Relaxed surfaces of SiSb4Cu15Te20 (I-4)

Miller indices refer to the conventional cell with roughly a = 13.4 Å, c = 12.0 Å. A slab's termination, or an adsorbate's site, needn't be the most stable one. Unless it was free, the lattice is the bulk crystal's, which may come from another functional.

A (211) slab (30 Cu, 8 Sb, 2 Si and 40 Te atoms), relaxed in r2SCAN with the first 29 atoms held:
80
Lattice="11.2798 0 0 -1.6902 17.9923 0 0 0 24.9755" pbc="T T F"
Cu 7.255 1.699 10.619
Te 3.143 6.734 10.658
Sb 0.013 3.076 10.831
Te 7.463 8.267 10.899
Cu 4.063 4.404 11.176
Te 0.022 9.645 11.218
Cu 8.083 5.827 11.389
Te 3.966 11.202 11.494
Cu 0.838 7.238 11.619
Te 7.929 12.249 11.696
Sb 4.859 8.557 11.96
Te 0.996 13.779 12.016
Cu 8.923 9.946 12.138
Cu 1.582 11.315 12.44
Te 4.826 15.077 12.535
Te 8.788 16.724 12.584
Cu 5.64 12.669 12.738
Te 1.604 17.884 12.885
Sb 9.651 14.068 13.011
Te 7.265 1.222 13.147
Cu 2.424 15.483 13.281
Te -0.014 2.552 13.603
Cu 6.414 16.801 13.581
Te 4.08 3.932 13.701
Cu 0.911 0.186 13.808
Te 7.954 5.19 13.87
Si 4.887 1.519 14.087
Te 1.054 6.676 14.105
Cu 8.839 2.851 14.356
Te 1.718 5.706 6.813
Te 5.699 7.443 7.227
Te 9.791 8.591 7.526
Sb 5.572 4.763 7.715
Te 2.42 9.827 7.712
Cu 3.216 7.333 8.1
Cu -0.151 6.544 8.15
Te -0.711 12.545 8.215
Te 6.472 11.216 8.333
Cu 7.416 8.892 8.446
Te 3.095 13.765 8.515
Cu 3.146 4.811 8.695
Si 0.09 10.185 8.721
Te 7.484 15.3 8.693
Cu 4.021 11.426 8.944
Te 5.722 0.155 9.222
Cu 8.171 12.86 9.205
Te 0.001 16.592 9.291
Cu 0.784 14.213 9.493
Te 9.565 1.301 9.57
Sb 4.899 15.546 9.745
Te 2.618 2.623 9.864
Cu 8.895 16.983 10.034
Cu 3.408 0.134 10.32
Te 6.504 4.144 10.282
Te 10.425 5.765 10.416
Te 8.947 9.451 14.665
Cu 1.711 4.143 14.76
Te 4.97 7.789 14.77
Cu 2.572 8.448 14.958
Te 1.671 10.766 14.957
Cu 5.74 5.308 15.126
Cu 6.489 9.744 15.124
Te 5.761 12.154 15.255
Sb 9.78 6.807 15.384
Cu -0.733 11.208 15.426
Te 2.406 15.038 15.807
Te 9.724 13.514 15.905
Cu 7.276 13.977 16.033
Te 6.455 16.324 16.106
Cu -0.04 15.478 16.239
Cu 4.044 16.822 16.381
Te -0.757 17.878 16.377
Te 4.837 1.144 16.585
Sb 3.26 12.436 16.584
Cu 2.383 1.904 16.689
Te 8.902 2.741 16.91
Cu 6.409 3.176 16.896
Te 2.218 4.286 17.283
Te 4.942 5.117 17.521
Sb 9.658 0.158 17.668

A (211) slab (30 Cu, 8 Sb, 2 Si and 40 Te atoms), relaxed in r2SCAN with the first 41 atoms held:
80
Lattice="11.2798 0 0 -1.6902 17.9923 0 0 0 24.9755" pbc="T T F"
Sb 9.658 0.158 6.057
Te 4.942 5.117 6.204
Te 2.218 4.286 6.443
Te 8.902 2.741 6.816
Cu 6.409 3.176 6.83
Cu 2.383 1.904 7.036
Te 4.837 1.144 7.14
Sb 3.26 12.436 7.141
Cu 4.044 16.822 7.344
Te -0.757 17.878 7.348
Cu -0.04 15.478 7.486
Te 6.455 16.324 7.619
Cu 7.276 13.977 7.692
Te 9.724 13.514 7.821
Te 2.406 15.038 7.918
Sb 9.78 6.807 8.341
Cu -0.733 11.208 8.3
Te 5.761 12.154 8.47
Cu 5.74 5.308 8.599
Cu 6.489 9.744 8.602
Cu 2.572 8.448 8.768
Te 1.671 10.766 8.768
Cu 1.711 4.143 8.965
Te 4.97 7.789 8.956
Te 8.947 9.451 9.06
Cu 8.839 2.851 9.369
Si 4.887 1.519 9.639
Te 1.054 6.676 9.62
Cu 0.911 0.186 9.917
Te 7.954 5.19 9.856
Te 4.08 3.932 10.025
Te -0.014 2.552 10.122
Cu 6.414 16.801 10.144
Cu 2.424 15.483 10.445
Te 7.265 1.222 10.579
Sb 9.651 14.068 10.715
Te 1.604 17.884 10.84
Cu 5.64 12.669 10.988
Te 8.788 16.724 11.142
Te 4.826 15.077 11.19
Cu 1.582 11.315 11.285
Cu 8.906 9.965 11.563
Sb 4.903 8.595 11.694
Te 1.009 13.776 11.725
Cu 0.78 7.222 12.09
Te 7.92 12.249 12.089
Te 3.957 11.237 12.238
Cu 8.03 5.806 12.338
Te 0.029 9.648 12.41
Cu 3.987 4.368 12.609
Te 7.505 8.24 12.782
Sb -0.045 3.022 12.892
Te 3.129 6.81 13.008
Cu 7.179 1.624 13.128
Te 10.394 5.723 13.295
Cu 3.371 0.129 13.405
Te 6.458 4.108 13.436
Cu 8.863 16.967 13.694
Te 2.55 2.609 13.902
Sb 4.884 15.532 13.984
Te 9.505 1.268 14.164
Cu 0.778 14.217 14.24
Te -0.03 16.583 14.437
Te 5.667 0.119 14.542
Cu 8.17 12.869 14.564
Cu 4.019 11.425 14.782
Si 0.09 10.176 14.922
Cu 3.09 4.855 14.97
Te 7.463 15.3 15.06
Cu 7.416 8.879 15.226
Te 3.086 13.757 15.217
Te 6.469 11.197 15.381
Cu -0.137 6.535 15.527
Te -0.703 12.524 15.498
Cu 3.221 7.362 15.568
Sb 5.504 4.768 15.983
Te 2.4 9.831 15.981
Te 9.799 8.58 16.126
Te 5.699 7.448 16.465
Te 1.731 5.75 16.895

A (211) slab with H2O added as an adsorbate (30 Cu, 2 H, 1 O, 8 Sb, 2 Si and 40 Te atoms), relaxed in r2SCAN with the first 40 atoms held:
83
Lattice="11.2798 0 0 -1.6902 17.9923 0 0 0 24.9755" pbc="T T F"
Te 1.718 5.706 5.563
Te 5.699 7.443 5.977
Te 9.791 8.591 6.276
Sb 5.572 4.763 6.465
Te 2.42 9.827 6.462
Cu -0.151 6.544 6.9
Cu 3.216 7.333 6.85
Te -0.711 12.545 6.965
Te 6.472 11.216 7.083
Cu 7.416 8.892 7.196
Te 3.095 13.765 7.265
Cu 3.146 4.811 7.445
Te 7.484 15.3 7.443
Si 0.09 10.185 7.471
Cu 4.021 11.426 7.694
Te 5.722 0.155 7.972
Cu 8.171 12.86 7.955
Te 0.001 16.592 8.041
Cu 0.784 14.213 8.243
Te 9.565 1.301 8.32
Sb 4.899 15.546 8.495
Te 2.618 2.623 8.614
Cu 8.895 16.983 8.784
Te 6.504 4.144 9.032
Cu 3.408 0.134 9.07
Te 10.425 5.765 9.166
Cu 7.255 1.699 9.369
Te 3.143 6.734 9.408
Sb 0.013 3.076 9.581
Te 7.463 8.267 9.649
Cu 4.063 4.404 9.926
Te 0.022 9.645 9.968
Cu 8.083 5.827 10.139
Te 3.966 11.202 10.244
Cu 0.838 7.238 10.369
Te 7.929 12.249 10.446
Sb 4.859 8.557 10.71
Te 0.996 13.779 10.766
Cu 8.923 9.946 10.888
Cu 1.582 11.315 11.19
Te 4.881 15.091 11.28
Te 8.877 16.667 11.334
Cu 5.636 12.648 11.487
Te 1.593 17.822 11.61
Te 7.341 1.256 11.863
Sb 9.676 13.988 11.946
Cu 2.459 15.435 12.031
Cu 6.491 16.844 12.261
Te 0.052 2.592 12.404
Te 4.133 3.894 12.378
Cu 0.909 0.178 12.608
Te 8.035 5.257 12.63
Si 4.934 1.474 12.701
Te 0.953 6.606 12.849
Cu 8.892 2.887 13.136
Te 8.947 9.48 13.42
Cu 1.793 4.144 13.508
Te 4.917 7.769 13.475
Te 1.702 10.652 13.664
Cu 5.771 5.306 13.806
Cu 6.467 9.705 13.834
Cu 2.475 8.252 14.043
Te 5.773 12.129 14.001
Sb 9.766 6.851 14.196
Cu -0.673 11.171 14.235
Te 2.423 14.977 14.551
Cu 7.323 13.912 14.83
Te 6.525 16.281 14.778
Te 9.768 13.416 14.924
Cu 4.103 16.747 15.043
Cu -0.008 15.403 15.073
Te 4.904 1.083 15.207
Te -0.711 17.811 15.156
Sb 3.245 12.352 15.3
Cu 2.464 1.811 15.426
Cu 6.484 3.077 15.61
Te 8.974 2.7 15.687
Te 2.317 4.195 16.03
O 2.291 7.79 16.145
Te 5.054 5.044 16.224
H 2.018 6.856 16.197
Sb 9.683 0.091 16.404
H 3.151 7.796 16.583

A (211) slab with H2O added as an adsorbate (30 Cu, 2 H, 1 O, 8 Sb, 2 Si and 40 Te atoms), relaxed in r2SCAN with the first 41 atoms held:
83
Lattice="11.2798 0 0 -1.6902 17.9923 0 0 0 24.9755" pbc="T T F"
Sb 9.658 0.158 6.057
Te 4.942 5.117 6.204
Te 2.218 4.286 6.443
Te 8.902 2.741 6.816
Cu 6.409 3.176 6.83
Cu 2.383 1.904 7.036
Te 4.837 1.144 7.14
Sb 3.26 12.436 7.141
Cu 4.044 16.822 7.344
Te -0.757 17.878 7.348
Cu -0.04 15.478 7.486
Te 6.455 16.324 7.619
Cu 7.276 13.977 7.692
Te 9.724 13.514 7.821
Te 2.406 15.038 7.918
Sb 9.78 6.807 8.341
Cu -0.733 11.208 8.3
Te 5.761 12.154 8.47
Cu 5.74 5.308 8.599
Cu 6.489 9.744 8.602
Cu 2.572 8.448 8.768
Te 1.671 10.766 8.768
Cu 1.711 4.143 8.965
Te 4.97 7.789 8.956
Te 8.947 9.451 9.06
Cu 8.839 2.851 9.369
Si 4.887 1.519 9.639
Te 1.054 6.676 9.62
Cu 0.911 0.186 9.917
Te 7.954 5.19 9.856
Te 4.08 3.932 10.025
Te -0.014 2.552 10.122
Cu 6.414 16.801 10.144
Cu 2.424 15.483 10.445
Te 7.265 1.222 10.579
Sb 9.651 14.068 10.715
Te 1.604 17.884 10.84
Cu 5.64 12.669 10.988
Te 8.788 16.724 11.142
Te 4.826 15.077 11.19
Cu 1.582 11.315 11.285
Cu 8.896 9.965 11.564
Sb 4.901 8.599 11.691
Te 1.006 13.776 11.729
Cu 0.805 7.242 12.079
Te 7.918 12.252 12.092
Te 3.955 11.238 12.239
Cu 8.054 5.806 12.338
Te 0.02 9.649 12.41
Cu 3.992 4.371 12.61
Te 7.496 8.24 12.781
Sb -0.042 3.056 12.88
Te 3.135 6.812 13.01
Cu 7.177 1.631 13.13
Te 10.418 5.758 13.281
Cu 3.366 0.123 13.409
Te 6.466 4.119 13.437
Cu 8.861 16.985 13.701
Te 2.549 2.612 13.894
Sb 4.879 15.531 13.986
Te 9.511 1.309 14.18
Cu 0.759 14.203 14.248
Te -0.033 16.578 14.445
Te 5.667 0.121 14.541
Cu 8.158 12.871 14.57
Cu 4.001 11.419 14.785
Si 0.067 10.141 14.929
Cu 3.056 4.859 14.974
Te 7.462 15.307 15.055
Cu 7.391 8.88 15.229
Te 3.074 13.754 15.218
Te 6.454 11.202 15.38
Te -0.716 12.497 15.504
Cu 3.221 7.369 15.568
Cu -0.483 6.289 15.715
Sb 5.473 4.782 15.968
Te 2.381 9.821 15.986
H 9.342 3.959 16.099
Te 9.759 8.562 16.139
Te 5.685 7.451 16.478
O 9.307 4.781 16.608
Te 1.668 5.804 16.849
H 9.607 4.537 17.491

A (211) slab with NH3 added as an adsorbate (30 Cu, 3 H, 1 N, 8 Sb, 2 Si and 40 Te atoms), relaxed in r2SCAN with the first 40 atoms held:
84
Lattice="11.2798 0 0 -1.6902 17.9923 0 0 0 24.9755" pbc="T T F"
Te 1.718 5.706 5.563
Te 5.699 7.443 5.977
Te 9.791 8.591 6.276
Sb 5.572 4.763 6.465
Te 2.42 9.827 6.462
Cu -0.151 6.544 6.9
Cu 3.216 7.333 6.85
Te -0.711 12.545 6.965
Te 6.472 11.216 7.083
Cu 7.416 8.892 7.196
Te 3.095 13.765 7.265
Cu 3.146 4.811 7.445
Te 7.484 15.3 7.443
Si 0.09 10.185 7.471
Cu 4.021 11.426 7.694
Te 5.722 0.155 7.972
Cu 8.171 12.86 7.955
Te 0.001 16.592 8.041
Cu 0.784 14.213 8.243
Te 9.565 1.301 8.32
Sb 4.899 15.546 8.495
Te 2.618 2.623 8.614
Cu 8.895 16.983 8.784
Te 6.504 4.144 9.032
Cu 3.408 0.134 9.07
Te 10.425 5.765 9.166
Cu 7.255 1.699 9.369
Te 3.143 6.734 9.408
Sb 0.013 3.076 9.581
Te 7.463 8.267 9.649
Cu 4.063 4.404 9.926
Te 0.022 9.645 9.968
Cu 8.083 5.827 10.139
Te 3.966 11.202 10.244
Cu 0.838 7.238 10.369
Te 7.929 12.249 10.446
Sb 4.859 8.557 10.71
Te 0.996 13.779 10.766
Cu 8.923 9.946 10.888
Cu 1.582 11.315 11.19
Te 4.881 15.09 11.279
Te 8.881 16.659 11.331
Cu 5.636 12.648 11.487
Te 1.591 17.822 11.609
Te 7.34 1.252 11.863
Sb 9.679 13.981 11.957
Cu 2.459 15.436 12.03
Cu 6.495 16.841 12.258
Te 0.051 2.598 12.402
Te 4.133 3.891 12.377
Cu 0.906 0.182 12.602
Te 8.031 5.253 12.628
Si 4.932 1.471 12.702
Te 0.972 6.635 12.855
Cu 8.89 2.884 13.134
Te 8.942 9.476 13.421
Cu 1.787 4.166 13.492
Te 4.889 7.768 13.473
Te 1.709 10.639 13.655
Cu 5.766 5.315 13.8
Cu 6.457 9.693 13.824
Te 5.777 12.123 13.999
Sb 9.774 6.845 14.181
Cu 2.469 8.23 14.197
Cu -0.664 11.164 14.225
Te 2.422 14.976 14.55
Cu 7.335 13.897 14.837
Te 6.537 16.267 14.772
Te 9.774 13.391 14.965
Cu 4.116 16.734 15.034
Cu -0.01 15.384 15.083
Te -0.709 17.794 15.145
Te 4.917 1.068 15.207
Sb 3.243 12.35 15.284
Cu 2.477 1.774 15.452
Cu 6.488 3.069 15.611
Te 8.979 2.69 15.685
Te 2.312 4.165 16.01
Te 5.047 5.03 16.216
N 2.305 7.921 16.229
Sb 9.689 0.08 16.4
H 2.014 6.958 16.401
H 3.187 8.04 16.717
H 1.627 8.531 16.672

A (211) slab with NH3 added as an adsorbate (30 Cu, 3 H, 1 N, 8 Sb, 2 Si and 40 Te atoms), relaxed in r2SCAN with the first 41 atoms held:
84
Lattice="11.2798 0 0 -1.6902 17.9923 0 0 0 24.9755" pbc="T T F"
Sb 9.658 0.158 6.057
Te 4.942 5.117 6.204
Te 2.218 4.286 6.443
Te 8.902 2.741 6.816
Cu 6.409 3.176 6.83
Cu 2.383 1.904 7.036
Te 4.837 1.144 7.14
Sb 3.26 12.436 7.141
Cu 4.044 16.822 7.344
Te -0.757 17.878 7.348
Cu -0.04 15.478 7.486
Te 6.455 16.324 7.619
Cu 7.276 13.977 7.692
Te 9.724 13.514 7.821
Te 2.406 15.038 7.918
Sb 9.78 6.807 8.341
Cu -0.733 11.208 8.3
Te 5.761 12.154 8.47
Cu 5.74 5.308 8.599
Cu 6.489 9.744 8.602
Cu 2.572 8.448 8.768
Te 1.671 10.766 8.768
Cu 1.711 4.143 8.965
Te 4.97 7.789 8.956
Te 8.947 9.451 9.06
Cu 8.839 2.851 9.369
Si 4.887 1.519 9.639
Te 1.054 6.676 9.62
Cu 0.911 0.186 9.917
Te 7.954 5.19 9.856
Te 4.08 3.932 10.025
Te -0.014 2.552 10.122
Cu 6.414 16.801 10.144
Cu 2.424 15.483 10.445
Te 7.265 1.222 10.579
Sb 9.651 14.068 10.715
Te 1.604 17.884 10.84
Cu 5.64 12.669 10.988
Te 8.788 16.724 11.142
Te 4.826 15.077 11.19
Cu 1.582 11.315 11.285
Cu 8.896 9.963 11.565
Sb 4.912 8.601 11.686
Te 1.007 13.776 11.727
Cu 0.803 7.235 12.085
Te 7.919 12.25 12.091
Te 3.955 11.235 12.236
Cu 8.081 5.795 12.349
Te 0.022 9.648 12.406
Cu 3.987 4.37 12.615
Te 7.5 8.232 12.78
Sb -0.064 3.062 12.881
Te 3.14 6.817 13.003
Cu 7.177 1.616 13.127
Te 10.437 5.768 13.33
Cu 3.359 0.126 13.408
Te 6.47 4.102 13.424
Cu 8.86 16.978 13.699
Te 2.525 2.611 13.889
Sb 4.883 15.526 13.986
Te 9.509 1.293 14.173
Cu 0.766 14.206 14.247
Te -0.035 16.577 14.446
Te 5.661 0.114 14.537
Cu 8.149 12.864 14.572
Cu 4.011 11.419 14.779
Si 0.076 10.155 14.919
Cu 2.996 4.864 14.964
Te 7.464 15.302 15.06
Cu 7.393 8.858 15.238
Te 3.078 13.748 15.218
Te 6.459 11.184 15.386
Cu 3.229 7.395 15.546
Te -0.718 12.505 15.494
Cu 10.627 6.196 15.842
Sb 5.397 4.753 15.931
Te 2.382 9.837 15.992
Te 9.772 8.588 16.145
H 9.116 4.103 16.335
Te 5.689 7.424 16.494
N 9.202 5.012 16.783
H 8.281 5.444 16.755
Te 1.627 5.878 16.803
H 9.423 4.841 17.758

A (211) slab (30 Cu, 8 Sb, 2 Si and 40 Te atoms), relaxed in r2SCAN with the first 40 atoms held:
80
Lattice="11.2798 0 0 -1.6902 17.9923 0 0 0 24.9755" pbc="T T F"
Te 1.718 5.706 5.563
Te 5.699 7.443 5.977
Te 9.791 8.591 6.276
Sb 5.572 4.763 6.465
Te 2.42 9.827 6.462
Cu -0.151 6.544 6.9
Cu 3.216 7.333 6.85
Te -0.711 12.545 6.965
Te 6.472 11.216 7.083
Cu 7.416 8.892 7.196
Te 3.095 13.765 7.265
Cu 3.146 4.811 7.445
Te 7.484 15.3 7.443
Si 0.09 10.185 7.471
Cu 4.021 11.426 7.694
Te 5.722 0.155 7.972
Cu 8.171 12.86 7.955
Te 0.001 16.592 8.041
Cu 0.784 14.213 8.243
Te 9.565 1.301 8.32
Sb 4.899 15.546 8.495
Te 2.618 2.623 8.614
Cu 8.895 16.983 8.784
Te 6.504 4.144 9.032
Cu 3.408 0.134 9.07
Te 10.425 5.765 9.166
Cu 7.255 1.699 9.369
Te 3.143 6.734 9.408
Sb 0.013 3.076 9.581
Te 7.463 8.267 9.649
Cu 4.063 4.404 9.926
Te 0.022 9.645 9.968
Cu 8.083 5.827 10.139
Te 3.966 11.202 10.244
Cu 0.838 7.238 10.369
Te 7.929 12.249 10.446
Sb 4.859 8.557 10.71
Te 0.996 13.779 10.766
Cu 8.923 9.946 10.888
Cu 1.582 11.315 11.19
Te 4.88 15.093 11.28
Te 8.876 16.661 11.338
Cu 5.636 12.653 11.482
Te 1.591 17.817 11.607
Te 7.338 1.256 11.863
Sb 9.675 13.984 11.949
Cu 2.458 15.432 12.033
Cu 6.49 16.846 12.26
Te 0.042 2.575 12.403
Te 4.128 3.889 12.375
Cu 0.911 0.168 12.615
Te 8.031 5.263 12.633
Si 4.929 1.471 12.698
Te 0.92 6.553 12.851
Cu 8.883 2.891 13.137
Te 8.933 9.488 13.42
Cu 1.793 4.091 13.532
Te 4.926 7.762 13.507
Cu 2.482 8.336 13.635
Te 1.654 10.703 13.689
Cu 5.768 5.293 13.811
Cu 6.459 9.714 13.86
Te 5.768 12.138 13.999
Sb 9.742 6.863 14.21
Cu -0.724 11.195 14.265
Te 2.416 14.987 14.556
Cu 7.299 13.934 14.837
Te 6.5 16.3 14.78
Te 9.745 13.449 14.951
Cu -0.015 15.426 15.081
Cu 4.08 16.773 15.054
Te 4.873 1.103 15.204
Te -0.711 17.836 15.168
Sb 3.256 12.374 15.316
Cu 2.426 1.889 15.354
Cu 6.465 3.103 15.572
Te 8.957 2.71 15.688
Te 2.312 4.257 16.034
Te 5.036 5.061 16.224
Sb 9.67 0.104 16.402
